Relaxed structures: In0.1875Al0.5Ga0.3125As/In0.375Ga0.625As0.8125Sb0.1875 on InP(001)

Each layer is strained to the substrate's lattice, and an alloy is one quasirandom cell.

Bulk In0.1875Al0.5Ga0.3125As, strained in its (001) plane (8 Al, 16 As, 5 Ga and 3 In atoms), relaxed in r2SCAN+rVV10:
32
Lattice="8.3226 0 0 0 8.3226 0 0 0 11.1825" pbc="T T T"
Al 4.16 0 0.707
In 8.321 0.001 0.699
Al 0.001 4.162 0.688
Al 4.161 4.16 0.705
As 2.093 4.159 2.069
As 6.23 4.161 2.072
As 2.186 0.003 2.153
As 6.132 0.001 2.159
Al 2.125 2.095 3.474
Al 6.196 2.095 3.47
Ga 2.13 6.227 3.467
Al 6.199 6.228 3.465
As 8.321 2.08 4.716
As 0.001 6.242 4.719
As 4.161 2.094 4.913
As 4.164 6.229 4.913
In -0.001 4.162 6.289
Al 4.16 4.162 6.295
In -0.001 8.321 6.289
Ga 4.16 8.321 6.301
As 2.184 4.161 7.744
As 6.134 4.16 7.746
As 2.17 0 7.767
As 6.15 0 7.77
Ga 2.132 2.095 9.114
Al 6.198 2.095 9.11
Ga 2.129 6.227 9.113
Ga 6.193 6.228 9.11
As 0.001 2.174 10.402
As -0.001 6.152 10.407
As 4.166 2.08 10.536
As 4.162 6.241 10.541

A superlattice of the two layers (14 Al, 44 As, 21 Ga, 13 In and 4 Sb atoms), relaxed in r2SCAN:
96
Lattice="8.3226 0 0 0 8.3226 0 0 0 34.5188" pbc="T T T"
In 8.315 0.032 0.655
Al 4.164 0.152 0.697
Al 4.162 4.02 0.722
Al 8.319 4.125 0.654
As 2.176 0.047 2.136
As 6.139 0.043 2.149
As 2.079 4.113 2.066
As 6.241 4.118 2.072
Ga 2.136 6.231 3.425
Al 6.191 6.229 3.424
Al 2.105 2.093 3.51
Al 6.216 2.094 3.509
As 8.321 6.242 4.689
As 8.322 2.079 4.769
As 4.161 2.094 4.924
As 4.165 6.23 4.893
In -0.001 4.182 6.305
Al 4.16 4.168 6.296
Ga 4.16 8.317 6.303
In 8.322 8.3 6.302
As 2.191 4.168 7.759
As 6.128 4.166 7.763
As 2.174 8.317 7.778
As 6.146 8.319 7.782
Ga 2.137 2.093 9.131
Al 6.195 2.094 9.128
Ga 2.137 6.231 9.133
Ga 6.188 6.232 9.131
As 0.002 2.173 10.422
As 0.002 6.155 10.414
As 4.168 2.073 10.575
As 4.163 6.25 10.57
Al 0.005 4.171 11.879
Al 4.163 4.17 11.907
In 0.003 8.316 11.9
Al 4.161 8.314 11.947
As 2.091 4.176 13.263
As 6.238 4.179 13.263
As 2.169 8.309 13.39
As 6.155 8.307 13.388
Al 6.215 2.113 14.644
Al 2.114 2.115 14.653
Ga 2.114 6.207 14.727
Al 6.222 6.21 14.713
As 8.322 2.165 15.918
As 4.169 2.101 16.044
As -0.001 6.158 16.052
As 4.173 6.233 16.142
Ga 8.318 4.098 17.421
In 0.004 0.062 17.477
Ga 4.163 0.053 17.476
Ga 4.172 4.124 17.473
As 2.069 4.053 18.788
As 6.259 4.063 18.83
As 2.187 0.122 18.94
As 6.142 0.123 18.942
In 2.048 6.194 20.282
In 6.286 6.223 20.325
Ga 2.121 2.15 20.356
Ga 6.207 2.13 20.383
As 0.018 2.113 21.682
As 4.146 2.22 21.845
As 0.025 6.226 21.895
Sb 4.147 6.136 22.034
In 0.083 0.073 23.325
In 0.005 4.098 23.417
In 4.061 0.151 23.459
Ga 4.156 4.04 23.54
As 2.149 4.102 24.972
As 6.173 4.092 24.971
As 2.028 0.033 25.084
Sb 6.278 0.021 25.072
Ga 2.089 2.106 26.442
Ga 6.296 6.093 26.423
Ga 2.029 6.193 26.357
Ga 6.223 2.185 26.516
As 0.013 2.203 27.771
As 0.016 6.101 27.817
As 4.141 2.095 27.884
Sb 4.147 6.234 27.94
In 8.317 0.038 29.233
Ga 0.021 4.096 29.291
Ga 4.16 0.134 29.39
Ga 4.135 4.038 29.379
As 2.058 4.037 30.72
As 6.258 4.036 30.676
As 2.124 0.135 30.784
As 6.192 0.134 30.784
In 6.287 6.211 32.145
In 2.031 6.224 32.16
Ga 2.074 2.114 32.266
Ga 6.244 2.125 32.252
As 8.317 2.178 33.642
As 4.162 2.103 33.682
As 8.316 6.139 33.776
Sb 4.163 6.239 33.867
